Relaxed structures: K2HfH6

Films of K2HfH6 with (10-10) faces were cut to different thicknesses. Each has the bulk's composition, and bare surfaces. Indices refer to the conventional cell of the ordered crystal (P-62m). The in-plane lattice was held at the bulk's, and all atoms relaxed.

The (10-10) surface of K2HfH6 (P-62m), 5.4 Å film, relaxed in HSE06:
9
Lattice="6.3418 0 0 0 3.2681 0 0 0 16.6177" pbc="T T F"
K 6.26 0 6.587
H 4.276 1.634 6.702
H 2.549 0 7.181
H 4.38 0 8.309
H 1.16 1.634 8.309
Hf 3.171 1.634 8.309
H 2.549 0 9.437
H 4.276 1.634 9.916
K 6.26 0 10.03

The (10-10) surface of K2HfH6 (P-62m), 5.4 Å film, relaxed in PBEsol:
9
Lattice="6.2669 0 0 0 3.239 0 0 0 16.6177" pbc="T T F"
K 6.189 0 6.598
H 4.225 1.62 6.708
H 2.522 0 7.189
H 4.334 0 8.309
H 1.133 1.62 8.309
Hf 3.129 1.62 8.309
H 2.522 0 9.429
H 4.225 1.62 9.909
K 6.189 0 10.019

The (10-10) surface of K2HfH6 (P-62m), 5.4 Å film, relaxed in r2SCAN:
9
Lattice="6.3176 0 0 0 3.2573 0 0 0 16.6177" pbc="T T F"
K 6.243 0 6.587
H 4.257 1.629 6.707
H 2.536 0 7.187
H 4.366 0 8.309
H 1.153 1.629 8.309
Hf 3.158 1.629 8.309
H 2.536 0 9.431
H 4.257 1.629 9.911
K 6.243 0 10.03

The (10-10) surface of K2HfH6 (P-62m), 10.9 Å film, relaxed in HSE06:
18
Lattice="6.3418 0 0 0 3.2681 0 0 0 22.0441" pbc="T T F"
K 6.284 0 6.589
H 4.319 1.634 6.683
H 2.601 0 7.105
H 1.196 1.634 8.197
Hf 3.172 1.634 8.245
H 4.402 0 8.343
H 2.498 0 9.312
H 4.091 1.634 9.977
K 6.318 0 10.146
K 3.147 0 11.898
H 0.92 1.634 12.067
H 5.669 0 12.732
H 1.231 0 13.701
Hf 0.001 1.634 13.799
H 4.367 1.634 13.847
H 5.772 0 14.939
H 1.149 1.634 15.361
K 3.113 0 15.455

The (10-10) surface of K2HfH6 (P-62m), 10.9 Å film, relaxed in PBEsol:
18
Lattice="6.2669 0 0 0 3.239 0 0 0 22.0441" pbc="T T F"
K 6.212 0 6.628
H 4.268 1.62 6.72
H 2.572 0 7.147
H 1.167 1.62 8.233
Hf 3.132 1.62 8.28
H 4.353 0 8.372
H 2.468 0 9.336
H 4.052 1.62 9.999
K 6.244 0 10.153
K 3.111 0 11.891
H 0.919 1.62 12.045
H 5.601 0 12.708
H 1.22 0 13.672
H 4.3 1.62 13.811
Hf 6.266 1.62 13.764
H 5.705 0 14.897
H 1.134 1.62 15.324
K 3.079 0 15.416

The (10-10) surface of K2HfH6 (P-62m), 10.9 Å film, relaxed in r2SCAN:
18
Lattice="6.3176 0 0 0 3.2573 0 0 0 22.0441" pbc="T T F"
K 6.264 0 6.596
H 4.295 1.629 6.696
H 2.583 0 7.124
H 1.187 1.629 8.216
H 4.386 0 8.346
Hf 3.159 1.629 8.258
H 2.492 0 9.324
H 4.084 1.629 9.98
K 6.296 0 10.146
K 3.137 0 11.899
H 0.925 1.629 12.064
H 5.65 0 12.72
H 1.227 0 13.698
Hf 0 1.629 13.786
H 4.346 1.629 13.828
H 5.742 0 14.92
H 1.137 1.629 15.348
K 3.106 0 15.448

The (10-10) surface of K2HfH6 (P-62m), 16.3 Å film, relaxed in HSE06:
27
Lattice="6.3418 0 0 0 3.2681 0 0 0 27.4706" pbc="T T F"
K 6.295 0 6.553
H 4.331 1.634 6.652
H 2.612 0 7.075
H 1.206 1.634 8.166
Hf 3.183 1.634 8.215
H 4.413 0 8.309
H 2.511 0 9.284
H 4.105 1.634 9.946
K 6.33 0 10.098
K 3.148 0 11.892
H 0.952 1.634 12.043
H 5.693 0 12.655
H 1.227 0 13.735
H 4.366 1.634 13.735
Hf 6.318 1.634 13.735
H 5.693 0 14.815
H 0.952 1.634 15.428
K 3.148 0 15.578
K 6.33 0 17.373
H 4.105 1.634 17.525
H 2.511 0 18.187
H 4.413 0 19.161
H 1.206 1.634 19.305
Hf 3.183 1.634 19.255
H 2.612 0 20.396
H 4.331 1.634 20.819
K 6.295 0 20.917

The (10-10) surface of K2HfH6 (P-62m), 16.3 Å film, relaxed in PBEsol:
27
Lattice="6.2669 0 0 0 3.239 0 0 0 27.4706" pbc="T T F"
K 6.224 0 6.624
H 4.281 1.62 6.722
H 2.583 0 7.149
H 1.178 1.62 8.232
Hf 3.144 1.62 8.282
H 4.364 0 8.37
H 2.481 0 9.34
H 4.065 1.62 10.001
K 6.256 0 10.138
K 3.11 0 11.915
H 0.947 1.62 12.051
H 5.623 0 12.665
H 1.214 0 13.735
H 4.299 1.62 13.735
Hf 6.243 1.62 13.735
H 5.623 0 14.805
H 0.947 1.62 15.419
K 3.11 0 15.556
K 6.256 0 17.333
H 4.065 1.62 17.469
H 2.481 0 18.131
H 4.364 0 19.1
H 1.178 1.62 19.238
Hf 3.144 1.62 19.189
H 2.583 0 20.322
H 4.281 1.62 20.749
K 6.224 0 20.847

The (10-10) surface of K2HfH6 (P-62m), 16.3 Å film, relaxed in r2SCAN:
27
Lattice="6.3176 0 0 0 3.2573 0 0 0 27.4706" pbc="T T F"
K 6.275 0 6.572
H 4.307 1.629 6.676
H 2.593 0 7.104
H 1.198 1.629 8.194
Hf 3.17 1.629 8.238
H 4.396 0 8.323
H 2.504 0 9.306
H 4.096 1.629 9.959
K 6.307 0 10.109
K 3.137 0 11.9
H 0.951 1.629 12.048
H 5.672 0 12.658
H 1.224 0 13.735
H 4.348 1.629 13.735
Hf 6.295 1.629 13.735
H 5.672 0 14.813
H 0.951 1.629 15.423
K 3.137 0 15.57
K 6.307 0 17.362
H 4.096 1.629 17.511
H 2.504 0 18.165
H 4.396 0 19.148
Hf 3.17 1.629 19.232
H 1.198 1.629 19.276
H 2.593 0 20.366
H 4.307 1.629 20.795
K 6.275 0 20.899

The (10-10) surface of K2HfH6 (P-62m), 21.7 Å film, relaxed in HSE06:
36
Lattice="6.3418 0 0 0 3.2681 0 0 0 32.8971" pbc="T T F"
K 6.3 0 6.527
H 4.337 1.634 6.625
H 2.618 0 7.048
H 1.212 1.634 8.139
Hf 3.189 1.634 8.188
H 4.418 0 8.283
H 2.517 0 9.256
H 4.11 1.634 9.919
K 6.336 0 10.072
K 3.154 0 11.862
H 0.957 1.634 12.015
H 5.698 0 12.628
H 1.232 0 13.704
H 4.372 1.634 13.706
Hf 6.324 1.634 13.708
H 5.701 0 14.79
H 0.961 1.634 15.398
K 3.154 0 15.531
K 6.325 0 17.366
H 4.132 1.634 17.499
H 2.53 0 18.107
H 4.403 0 19.193
H 1.201 1.634 19.191
Hf 3.153 1.634 19.189
H 2.527 0 20.269
H 4.128 1.634 20.883
K 6.325 0 21.036
K 3.165 0 22.825
H 0.939 1.634 22.978
H 5.687 0 23.641
H 1.247 0 24.614
Hf 0.018 1.634 24.709
H 4.383 1.634 24.758
H 5.789 0 25.849
H 1.166 1.634 26.272
K 3.129 0 26.37

The (10-10) surface of K2HfH6 (P-62m), 21.7 Å film, relaxed in PBEsol:
36
Lattice="6.2669 0 0 0 3.239 0 0 0 32.8971" pbc="T T F"
K 6.23 0 6.624
H 4.286 1.62 6.722
H 2.589 0 7.149
H 1.184 1.62 8.233
Hf 3.15 1.62 8.282
H 4.37 0 8.371
H 2.487 0 9.34
H 4.071 1.62 10.001
K 6.262 0 10.139
K 3.116 0 11.913
H 0.953 1.62 12.053
H 5.629 0 12.667
H 1.22 0 13.734
H 4.304 1.62 13.735
Hf 6.249 1.62 13.737
H 5.631 0 14.809
H 0.955 1.62 15.421
K 3.115 0 15.541
K 6.249 0 17.356
H 4.088 1.62 17.476
H 2.497 0 18.088
H 4.353 0 19.163
H 1.171 1.62 19.162
Hf 3.115 1.62 19.16
H 2.495 0 20.23
H 4.087 1.62 20.844
K 6.25 0 20.984
K 3.128 0 22.758
H 0.938 1.62 22.896
H 5.621 0 23.557
H 1.237 0 24.526
Hf 0.017 1.62 24.615
H 4.317 1.62 24.665
H 5.723 0 25.748
H 1.153 1.62 26.175
K 3.096 0 26.273

The (10-10) surface of K2HfH6 (P-62m), 21.7 Å film, relaxed in r2SCAN:
36
Lattice="6.3176 0 0 0 3.2573 0 0 0 32.8971" pbc="T T F"
K 6.281 0 6.549
H 4.312 1.629 6.653
H 2.598 0 7.082
H 1.204 1.629 8.173
Hf 3.175 1.629 8.216
H 4.402 0 8.301
H 2.51 0 9.283
H 4.102 1.629 9.937
K 6.313 0 10.088
K 3.143 0 11.877
H 0.956 1.629 12.028
H 5.677 0 12.638
H 1.23 0 13.713
H 4.353 1.629 13.713
Hf 6.301 1.629 13.716
H 5.679 0 14.795
H 0.958 1.629 15.402
K 3.142 0 15.534
K 6.301 0 17.363
H 4.117 1.629 17.495
H 2.52 0 18.102
H 4.388 0 19.185
H 1.194 1.629 19.184
Hf 3.142 1.629 19.181
H 2.518 0 20.259
H 4.115 1.629 20.869
K 6.302 0 21.02
K 3.154 0 22.809
H 0.943 1.629 22.96
H 5.668 0 23.614
H 1.243 0 24.596
Hf 0.017 1.629 24.681
H 4.362 1.629 24.724
H 5.757 0 25.815
H 1.153 1.629 26.244
K 3.122 0 26.348
